Relaxed structures: Fm-3m BaF2(110) on Pnma SrTa2O6(001)

3 cells of BaF2(110) on 1 of SrTa2O6(001), with [1-1-2] along [010]; the film is strained by +3.2% and +1.1% in the plane and −1.8% along its normal. The learned potential PET-MAD placed the film on the substrate, for up to three pairs of terminations. DFT then relaxed up to 6 Å on each side of the interface, with the rest of the substrate held and the rest of the film rigid, and the same atoms of each slab alone.

The interface (27 Ba, 54 F, 84 O, 14 Sr and 28 Ta atoms), relaxed in r2SCAN+rVV10:
207
Lattice="7.6219 0 0 0 11.0044 0 0 0 51.2" pbc="T T F"
O 3.934 0.218 6.694
O 7.494 0.217 6.694
O 1.905 9.257 7.005
O 3.982 3.354 7.143
O 7.449 3.351 7.14
O 5.716 9.223 7.53
Ta 0.06 9.558 7.663
Ta 3.753 9.558 7.664
Sr 1.907 5.902 7.847
Ta 3.825 1.732 7.921
Ta 7.607 1.731 7.921
O 1.904 1.527 8.029
Sr 5.717 4.84 8.129
O 5.715 1.452 8.49
O 0.263 7.701 8.483
O 3.546 7.703 8.483
O 0.224 10.488 9.206
O 3.588 10.488 9.206
O 0.261 5.182 9.391
O 3.55 5.183 9.391
O 5.716 6.854 9.837
O 0.241 2.304 9.888
O 3.566 2.304 9.888
Ta 3.864 7.095 10.374
Ta 7.575 7.096 10.374
O 5.717 3.938 10.487
Sr 5.716 10.75 10.457
O 1.906 7.097 10.662
Sr 1.905 0.522 10.776
Ta 0.034 3.92 10.85
Ta 3.782 3.919 10.849
O 1.906 4.041 11.42
O 4.197 8.655 11.409
O 7.237 8.655 11.408
O 4.046 5.788 11.837
O 7.387 5.788 11.836
O 4.075 0.266 12.209
O 7.357 0.266 12.209
O 1.905 9.575 12.644
O 4.194 3.161 12.652
O 7.239 3.161 12.652
Sr 1.905 5.937 13.219
Ta 0.03 9.436 13.221
Ta 3.781 9.436 13.221
O 1.905 1.617 13.251
Ta 3.841 1.568 13.646
Ta 7.592 1.568 13.646
Sr 5.716 5.067 13.648
O 5.716 9.388 13.616
O 5.716 1.429 14.223
O 0.383 7.843 14.215
O 3.428 7.843 14.215
O 0.264 10.739 14.657
O 3.547 10.739 14.657
O 0.264 5.237 15.013
O 3.547 5.237 15.013
O 5.716 6.931 15.448
O 0.383 2.341 15.456
O 3.428 2.341 15.456
Ta 3.841 7.07 16.025
Ta 7.592 7.07 16.025
Sr 5.716 10.569 16.023
O 5.716 3.886 16.055
Ta 0.03 3.934 16.45
Ta 3.781 3.934 16.45
O 1.905 7.119 16.42
Sr 1.905 0.435 16.452
O 1.905 4.073 17.027
O 4.194 8.664 17.019
O 7.239 8.664 17.019
O 4.075 5.768 17.462
O 7.357 5.768 17.462
O 4.075 0.266 17.817
O 7.357 0.266 17.817
O 4.194 3.161 18.26
O 7.239 3.161 18.26
O 1.905 9.575 18.252
Sr 1.905 5.937 18.827
Ta 0.03 9.436 18.829
Ta 3.781 9.436 18.829
O 1.905 1.617 18.859
O 5.716 9.388 19.224
Ta 3.841 1.568 19.254
Ta 7.592 1.568 19.254
Sr 5.716 5.067 19.256
O 5.716 1.429 19.831
O 0.383 7.843 19.823
O 3.428 7.843 19.823
O 0.264 10.739 20.266
O 3.547 10.739 20.266
O 0.254 5.264 20.597
O 3.548 5.235 20.663
O 0.425 2.345 21.031
O 3.441 2.345 21.078
O 5.713 6.951 21.068
Ta 7.579 7.088 21.63
O 5.716 3.896 21.653
Ta 3.84 7.08 21.652
Sr 5.704 10.576 21.674
Sr 1.909 0.375 21.993
Ta 0.078 3.931 22.014
O 1.905 7.122 22.025
Ta 3.818 3.924 22.094
O 1.91 4.084 22.638
O 4.157 8.705 22.608
O 7.272 8.678 22.628
O 4.097 5.778 23.107
O 7.365 5.766 23.073
O 7.415 0.401 23.33
O 3.94 0.413 23.462
O 7.212 3.093 23.708
O 1.911 9.626 23.869
O 4.137 3.169 23.964
Sr 1.883 6.068 24.357
Ta 0.073 9.347 24.503
Ta 3.776 9.392 24.495
O 5.719 9.466 24.737
Ta 7.491 1.518 24.803
Sr 5.842 4.92 24.84
Ta 3.787 1.517 24.967
O 1.829 1.862 25.066
O 3.494 7.78 25.316
O 5.682 1.359 25.443
O 0.355 7.816 25.406
O 0.248 10.806 25.833
O 3.562 10.726 25.936
F 7.168 3.217 26.195
F 2.058 5.126 26.573
F 3.847 2.433 26.907
F 5.867 5.847 27.06
Ba 5.873 10.48 27.467
Ba 1.416 2.938 27.718
Ba 3.594 6.811 27.659
F 7.207 1.363 28.663
F 4.686 8.648 28.923
Ba 7.113 6.718 29.448
F 7.435 9.37 29.398
Ba 5.106 2.892 29.499
F 7.521 4.122 29.509
F 2.004 7.526 29.541
F 4.671 0.339 29.622
F 4.707 5.517 29.631
Ba 2.278 10.266 29.595
F 2.525 1.958 29.758
F 0.98 0.173 31.642
F 0.937 5.721 31.641
F 6.024 7.552 31.645
Ba 6.054 10.268 31.586
F 6.138 2.028 31.691
Ba 1.023 2.966 31.693
F 3.55 3.89 31.661
Ba 3.466 6.615 31.685
F 3.478 9.347 31.678
F 4.766 0.223 33.802
F 2.252 2.016 33.801
Ba 4.778 2.953 33.802
F 7.307 3.892 33.802
F 4.792 5.684 33.801
Ba 7.319 6.621 33.802
F 2.225 7.56 33.802
F 7.333 9.352 33.801
Ba 2.238 10.29 33.802
F 0.955 0.223 35.94
F 6.063 2.016 35.939
Ba 0.967 2.953 35.94
F 3.496 3.892 35.94
F 0.982 5.684 35.939
Ba 3.508 6.621 35.94
F 6.036 7.56 35.94
F 3.522 9.352 35.939
Ba 6.049 10.29 35.94
F 4.766 0.223 38.078
F 2.252 2.016 38.078
Ba 4.778 2.953 38.078
F 7.307 3.892 38.078
F 4.792 5.684 38.078
Ba 7.319 6.621 38.078
F 2.225 7.56 38.078
F 7.333 9.352 38.078
Ba 2.238 10.29 38.078
F 0.962 0.218 40.239
F 6.064 2.018 40.236
Ba 0.968 2.953 40.203
F 3.503 3.886 40.239
F 0.982 5.686 40.236
Ba 3.509 6.621 40.203
F 6.043 7.554 40.239
F 3.523 9.354 40.236
Ba 6.049 10.289 40.203
F 4.774 0.214 42.364
F 2.248 2.025 42.363
F 7.314 3.882 42.364
F 4.789 5.693 42.363
F 2.233 7.55 42.364
F 7.329 9.361 42.363
Ba 4.778 2.951 42.452
Ba 7.319 6.62 42.452
Ba 2.238 10.288 42.452
F 0.862 0.303 44.447
F 6.164 1.932 44.444
Ba 0.971 2.951 44.368
F 3.403 3.971 44.447
F 1.083 5.6 44.444
Ba 3.511 6.619 44.368
F 5.944 7.64 44.447
F 3.623 9.268 44.444
Ba 6.052 10.287 44.368

The strained slab of Fm-3m BaF2(110) alone (27 Ba and 54 F atoms), relaxed in r2SCAN+rVV10:
81
Lattice="7.6219 0 0 0 11.0044 0 0 0 30.24" pbc="T T F"
F 0.873 0.291 6.613
F 6.176 1.92 6.616
F 3.414 3.96 6.613
F 1.094 5.588 6.616
F 5.955 7.628 6.613
F 3.635 9.256 6.616
Ba 0.982 2.939 6.691
Ba 3.523 6.608 6.691
Ba 6.064 10.276 6.691
Ba 4.79 2.94 8.608
Ba 7.331 6.608 8.608
Ba 2.25 10.276 8.608
F 4.786 0.201 8.696
F 2.26 2.013 8.697
F 7.326 3.87 8.696
F 4.801 5.681 8.697
F 2.245 7.538 8.696
F 7.341 9.349 8.697
F 0.972 0.207 10.822
F 6.074 2.007 10.824
F 3.513 3.875 10.822
F 0.992 5.675 10.824
F 6.053 7.543 10.822
F 3.533 9.343 10.824
Ba 0.978 2.94 10.855
Ba 3.519 6.608 10.855
Ba 6.06 10.276 10.855
F 4.778 0.211 12.982
F 2.263 2.004 12.981
Ba 4.79 2.941 12.982
F 7.318 3.879 12.982
F 4.804 5.672 12.981
Ba 7.331 6.609 12.982
F 2.237 7.547 12.982
F 7.345 9.34 12.981
Ba 2.249 10.277 12.982
F 0.967 0.211 15.12
F 6.074 2.004 15.119
Ba 0.979 2.941 15.12
F 3.507 3.879 15.12
F 0.993 5.672 15.119
Ba 3.52 6.609 15.12
F 6.048 7.547 15.12
F 3.534 9.34 15.119
Ba 6.06 10.277 15.12
F 4.778 0.211 17.258
F 2.263 2.004 17.257
Ba 4.79 2.941 17.258
F 7.318 3.879 17.258
F 4.804 5.672 17.257
Ba 7.331 6.609 17.258
F 2.237 7.547 17.258
F 7.345 9.34 17.257
Ba 2.249 10.277 17.258
F 0.974 0.206 19.418
F 6.075 2.005 19.416
Ba 0.979 2.941 19.383
F 3.514 3.874 19.418
F 0.994 5.673 19.416
Ba 3.52 6.609 19.383
F 6.055 7.542 19.418
F 3.535 9.342 19.416
Ba 6.061 10.277 19.383
F 4.785 0.202 21.544
F 2.26 2.013 21.543
F 7.326 3.87 21.544
F 4.8 5.681 21.543
F 2.245 7.538 21.544
F 7.341 9.349 21.543
Ba 4.79 2.939 21.632
Ba 7.331 6.607 21.632
Ba 2.249 10.275 21.632
Ba 0.982 2.939 23.548
Ba 3.523 6.607 23.548
Ba 6.063 10.275 23.548
F 0.874 0.291 23.627
F 6.175 1.919 23.624
F 3.415 3.959 23.627
F 1.094 5.588 23.624
F 5.955 7.627 23.627
F 3.635 9.256 23.624
